Relaxed surfaces of Pb3Ru3O11 (Pn-3)

Miller indices refer to the conventional cell with roughly a = 9.3 Å. A slab's termination, or an adsorbate's site, needn't be the most stable one. Unless it was free, the lattice is the bulk crystal's, which may come from another functional.

A (111) slab (88 O, 24 Pb and 24 Ru atoms, net moment 6.8 μB), relaxed in r2SCAN:
136
Lattice="13.4171 0 0 6.7086 11.676 0 0 0 26.2975" pbc="T T F"
O 5.341 1.039 6.841
O 9.745 4.04 6.874
O 5.033 6.452 6.872
O 6.754 11.605 7.144
Pb 13.532 1.972 8.094
Pb 8.452 10.511 8.124
O 13.552 10.474 8.135
Pb 18.36 10.706 8.089
Ru 5.725 0.188 8.241
Ru 10.359 4.819 8.23
O 15.75 6.192 8.166
O 10.878 6.527 8.153
Ru 4.072 6.587 8.243
O 9.088 0.12 8.884
O 2.247 3.537 8.966
O 8.622 7.893 8.955
O 11.432 3.754 9.275
O 17.902 8.034 9.303
O 10.957 11.491 9.277
O 1.534 0.773 9.423
O 11.985 0.847 9.391
Pb 6.687 3.876 9.437
O 6.66 9.922 9.424
O 6.737 1.043 9.486
O 4.191 5.245 9.483
O 9.156 5.369 9.497
Ru 15.579 5.071 9.92
O 13.746 5.317 9.899
Ru 10.016 7.236 9.908
O 11.113 8.719 9.875
O 15.399 9.235 9.881
Ru 14.631 10.943 9.897
Pb 10.064 1.76 10.398
Pb 3.193 1.988 10.452
Pb 6.819 7.864 10.453
Pb 13.43 7.739 10.565
O 13.031 10.379 10.815
Ru 12.307 4.467 10.942
O 11.407 6.129 10.852
O 15.847 6.824 10.878
Ru 11.11 10.377 10.928
O 5.211 3.039 10.978
O 8.094 3.048 11.003
O 6.701 5.576 10.97
Ru 16.806 8.456 10.968
O 13.392 2.878 11.07
O 9.194 10.212 11.092
O 17.663 10.185 11.109
Pb 6.709 11.643 11.064
O 2.418 4.07 11.514
O 9.022 7.5 11.509
O 15.425 11.664 11.509
O 4.294 0.363 11.98
O 10.964 3.536 12.021
O 4.909 7.694 12.005
Pb 6.678 1.81 12.367
Pb 4.926 4.947 12.388
Pb 8.481 4.883 12.374
O 11.069 0.882 12.462
O 1.94 1.571 12.464
O 13.323 4.836 12.535
O 15.987 9.143 12.535
O 7.106 9.176 12.454
O 10.949 9.303 12.517
Ru 14.393 3.239 12.673
Ru 9.045 9.143 12.688
Ru 16.814 10.899 12.671
O 13.434 7.748 12.807
O 6.692 3.872 13.491
Ru 3.312 0.721 13.627
Ru 11.081 2.476 13.609
Ru 5.733 8.38 13.625
O 9.176 2.316 13.78
O 13.02 2.443 13.843
O 4.139 2.477 13.763
O 6.802 6.784 13.762
O 18.185 10.049 13.833
O 9.057 10.738 13.835
Pb 11.645 6.737 13.923
Pb 15.2 6.672 13.91
Pb 13.447 9.81 13.931
O 15.216 3.926 14.293
O 9.161 8.084 14.276
O 15.832 11.256 14.317
O 11.103 4.12 14.788
O 17.708 7.55 14.783
O 11.409 11.631 14.789
O 2.463 1.434 15.189
O 10.932 1.407 15.206
O 6.733 8.741 15.228
Pb 6.708 11.652 15.234
Ru 3.32 3.163 15.329
O 13.424 6.043 15.328
O 12.031 8.571 15.294
O 14.915 8.581 15.32
Ru 9.016 1.242 15.37
O 4.278 4.796 15.42
O 8.719 5.491 15.445
Ru 7.819 7.152 15.356
O 7.095 1.241 15.482
Pb 6.696 3.881 15.733
Pb 13.307 3.756 15.844
Pb 16.932 9.632 15.846
Pb 10.062 9.859 15.899
Ru 5.495 0.676 16.401
O 4.727 2.385 16.417
O 9.012 2.9 16.423
Ru 10.11 4.384 16.389
O 6.379 6.303 16.399
Ru 4.546 6.549 16.377
O 10.97 6.251 16.801
O 15.935 6.375 16.815
O 13.389 10.577 16.812
O 13.466 1.698 16.874
Pb 13.439 7.744 16.861
O 8.141 10.773 16.906
O 18.592 10.847 16.875
O 9.169 0.129 17.02
O 2.224 3.586 16.994
O 8.694 7.866 17.023
O 11.503 3.727 17.342
O 17.879 8.083 17.331
O 11.037 11.5 17.414
Ru 16.054 5.033 18.055
O 9.248 5.093 18.144
O 4.376 5.427 18.132
Ru 9.766 6.801 18.067
Ru 14.401 11.432 18.057
Pb 1.766 0.914 18.208
O 6.574 1.146 18.163
Pb 11.674 1.109 18.173
Pb 6.594 9.648 18.203
O 13.372 0.015 19.153
O 15.093 5.167 19.426
O 10.38 7.58 19.424
O 14.784 10.58 19.457

A (100) slab (88 O, 24 Pb and 24 Ru atoms, net moment 2.8 μB), relaxed in r2SCAN with the first 80 atoms held:
136
Lattice="9.5046 0 0 0.0346 9.5046 0 0 0 34.2176" pbc="T T F"
O 2.327 9.079 11.427
O 2.438 5.109 11.467
Ru 2.367 7.088 11.47
O 8.538 2.273 11.952
O 5.618 2.418 11.969
Pb 4.735 4.718 12.357
Pb 9.505 9.47 12.357
O 3.852 7.018 12.744
O 0.932 7.163 12.761
Ru 7.103 2.348 13.243
O 7.032 4.327 13.247
O 7.143 0.356 13.286
Pb 1.088 3.612 13.442
Pb 3.633 1.075 13.459
O 7.118 7.079 13.523
O 1.29 1.276 13.674
O 3.376 3.364 13.706
O 9.108 8.56 14.638
O 5.885 2.331 14.722
O 8.294 2.317 14.738
O 5.117 5.599 14.658
Ru 7.096 5.596 14.736
O 2.365 5.876 14.735
Ru 0.845 7.074 14.714
Ru 3.848 7.089 14.723
O 2.358 8.285 14.749
Ru 7.098 8.6 14.722
O 9.088 5.638 14.784
O 5.144 8.519 14.803
O 3.392 1.278 15.793
O 1.281 3.388 15.784
O 7.123 7.086 15.933
Pb 1.059 1.055 16.006
Pb 3.615 3.619 15.996
O 6.987 0.337 16.207
Ru 7.077 2.346 16.247
O 7.166 4.3 16.167
O 0.876 6.983 16.724
O 3.799 7.129 16.715
Pb 9.47 4.701 17.109
Pb 4.735 9.453 17.109
O 5.637 2.272 17.503
O 8.559 2.418 17.494
Ru 2.358 7.055 17.971
O 2.449 9.065 18.01
O 2.269 5.102 18.051
Pb 5.82 5.782 18.222
Pb 8.377 8.346 18.212
O 2.312 2.315 18.285
O 8.154 6.013 18.434
O 6.043 8.123 18.424
O 4.291 0.882 19.414
O 0.348 3.763 19.434
Ru 2.338 0.801 19.496
O 7.077 1.116 19.469
Ru 5.587 2.312 19.495
Ru 8.591 2.327 19.504
O 7.07 3.525 19.483
Ru 2.339 3.805 19.481
O 1.142 7.084 19.48
O 3.551 7.07 19.496
O 0.327 0.841 19.58
O 4.318 3.802 19.56
O 6.059 6.037 20.512
O 8.145 8.125 20.543
O 2.318 2.322 20.694
Pb 8.348 5.79 20.776
Pb 5.803 8.327 20.759
O 2.292 9.045 20.932
O 2.404 5.074 20.971
Ru 2.333 7.053 20.974
O 8.503 2.238 21.457
O 5.583 2.383 21.473
Pb 4.7 4.683 21.861
Pb 9.47 9.436 21.861
O 3.817 6.983 22.249
O 0.898 7.129 22.265
Ru 7.068 2.314 22.748
O 7.109 0.322 22.79
O 6.997 4.293 22.751
O 1.007 7.08 7.372
O 3.876 7.157 7.4
Pb 0.061 4.729 7.714
Pb 4.781 9.31 7.671
O 8.722 2.371 8.085
Ru 2.417 7.084 8.424
O 2.365 5.116 8.534
O 2.527 9.1 8.493
Pb 5.87 5.753 8.737
O 2.363 2.355 8.775
O 8.2 6.052 8.847
O 6.14 8.074 8.845
Pb 8.506 8.388 8.759
O 4.384 0.898 9.829
O 7.101 1.139 9.837
Ru 8.678 2.354 9.868
O 7.1 3.538 9.893
O 0.412 3.856 9.922
Ru 2.365 0.843 9.958
Ru 2.418 3.839 9.953
O 4.406 3.809 10.044
O 1.182 7.108 9.988
O 3.603 7.1 10.031
O 0.393 0.848 10.091
Ru 5.651 2.319 10.115
O 6.116 6.049 10.95
O 8.214 8.168 11.01
O 2.412 2.333 11.168
Pb 8.415 5.807 11.248
Pb 5.84 8.309 11.223
O 7.063 7.054 23.019
Pb 3.648 1.055 23.09
Pb 1.008 3.56 23.074
O 1.225 1.176 23.172
O 3.387 3.408 23.193
O 5.084 5.625 24.139
Ru 0.806 6.997 24.121
Ru 3.847 7.099 24.122
O 9.074 8.477 24.112
O 5.749 2.287 24.185
O 8.368 2.343 24.211
O 9.037 5.646 24.248
Ru 7.08 5.553 24.279
O 2.346 5.864 24.333
O 5.1 8.46 24.259
Ru 7.062 8.534 24.259
O 2.306 8.22 24.387
O 3.295 1.347 25.264
O 1.319 3.254 25.253
O 7.085 7.059 25.437
O 7.076 0.387 25.544
Pb 1.117 1.038 25.505
Pb 3.492 3.568 25.506
O 7.028 4.24 25.521
Ru 7.046 2.264 25.607
O 7.005 2.449 27.261

A (110) slab (88 O, 24 Pb and 24 Ru atoms, net moment 0.3 μB), relaxed in r2SCAN with the first 58 atoms held:
136
Lattice="9.5046 0 0 -0.0692 13.4658 0 0 0 27.8403" pbc="T T F"
Ru 2.374 2.309 11.531
O 4.353 2.367 11.478
Ru 7.063 9.019 11.519
O 5.11 9.133 11.518
O 2.304 0.381 11.63
O 0.382 2.305 11.595
O 7.143 7.112 11.646
O 9.074 8.988 11.606
O 7.105 2.508 11.728
O 2.352 4.215 11.719
O 2.324 9.261 11.721
O 7.088 10.946 11.729
Pb 0 0 12.58
Ru 5.622 3.376 12.576
Ru 8.626 3.372 12.559
Pb -0.035 6.733 12.58
Ru 0.81 10.094 12.601
Ru 3.814 10.09 12.584
O 2.347 2.52 13.431
O 7.112 4.205 13.439
O 7.083 9.25 13.441
O 2.331 10.957 13.432
O 2.292 6.354 13.514
O 7.132 13.085 13.53
O 4.326 4.332 13.642
Ru 2.372 4.447 13.641
O 0.362 4.478 13.554
Ru 7.062 11.157 13.629
O 9.053 11.161 13.565
O 5.083 11.099 13.682
O 8.594 1.889 13.919
O 0.898 8.653 13.922
O 5.672 1.999 14.015
O 3.817 8.744 14.036
Pb 5.803 6.74 14.144
Pb 3.581 13.446 14.132
O 8.145 6.732 14.439
O 1.247 13.461 14.445
Ru 7.112 1.059 14.852
Ru 2.333 7.795 14.89
O 2.449 4.278 15.57
O 6.997 11.004 15.58
O 8.329 0.015 15.942
O 3.427 1.496 15.928
Pb 1.093 1.804 15.934
Pb 4.735 3.366 15.934
Pb 8.377 4.929 15.934
O 6.043 5.237 15.941
O 1.142 6.718 15.926
O 3.551 6.739 15.925
O 6.059 8.188 15.934
Pb 8.348 8.55 15.922
Pb 4.7 10.099 15.934
Pb 1.053 11.649 15.946
O 3.342 12.011 15.934
O 5.85 13.46 15.943
O 7.021 2.455 16.299
O 2.404 9.194 16.289
O 2.354 1.286 6.74
O 8.032 8.047 6.966
Pb 5.647 13.415 7.34
Pb 3.609 6.847 7.392
O 5.477 8.798 7.637
O 7.817 13.455 7.612
O 1.427 6.932 7.762
Ru 7.003 7.93 8.272
Ru 2.212 1.091 8.398
O 5.993 1.489 8.984
Pb 8.281 1.73 9.006
O 7.062 4.239 9.024
Pb 0.974 5.159 9.02
O 3.363 5.283 9.045
O 5.913 6.623 8.981
O 2.58 10.964 9.012
Pb 8.349 11.789 9.01
O 5.86 11.873 9.003
O 1.07 13.235 9.119
O 3.53 0.036 9.209
O 3.376 8.27 9.207
Pb 1.055 8.605 9.227
Pb 4.813 3.478 9.344
O 8.303 6.748 9.273
Pb 4.624 10.085 9.255
O 2.377 2.542 9.529
O 7.023 9.262 9.568
Ru 7.159 5.58 10.233
Ru 2.362 12.271 10.324
O 8.101 0.008 10.485
O 1.283 6.745 10.656
Pb 5.859 0.012 10.948
Pb 3.562 6.69 11.002
O 5.601 4.744 11.146
O 0.856 11.518 11.221
O 3.876 11.505 11.198
O 8.573 4.833 11.263
Ru 2.29 5.694 17.002
Ru 7.076 12.447 16.985
O 8.137 6.737 17.426
O 1.349 0.026 17.467
Pb 3.672 0.019 17.722
Pb 5.8 6.765 17.723
O 3.811 4.654 17.793
O 5.647 11.348 17.844
O 0.912 4.782 17.917
O 8.549 11.455 17.88
O 5.113 2.431 18.159
O 4.308 9.116 18.21
O 7.167 0.328 18.33
Ru 7.048 2.277 18.304
O 2.27 7.056 18.33
Ru 2.368 9.015 18.301
O 9.093 2.305 18.39
O 7.007 4.29 18.448
O 0.367 9.022 18.405
O 2.355 10.991 18.487
O 2.548 2.22 18.917
O 6.985 8.965 18.92
Pb 9.495 0.018 19.241
Ru 3.803 3.495 19.214
Pb -0.005 6.627 19.191
Ru 5.619 10.205 19.255
Ru 8.582 10.183 19.254
Ru 0.801 3.184 19.604
O 2.217 4.256 20.108
O 7.143 10.99 20.162
O 7.069 2.155 20.252
Ru 7.062 4.028 20.295
O 8.972 4.268 20.34
O 2.328 8.87 20.292
O 0.364 10.943 20.326
Ru 2.338 10.709 20.381
O 4.377 10.71 20.394
O 4.973 3.894 20.457
O 0.733 1.935 20.797
O 6.884 5.286 21.435
O 2.405 11.815 21.642
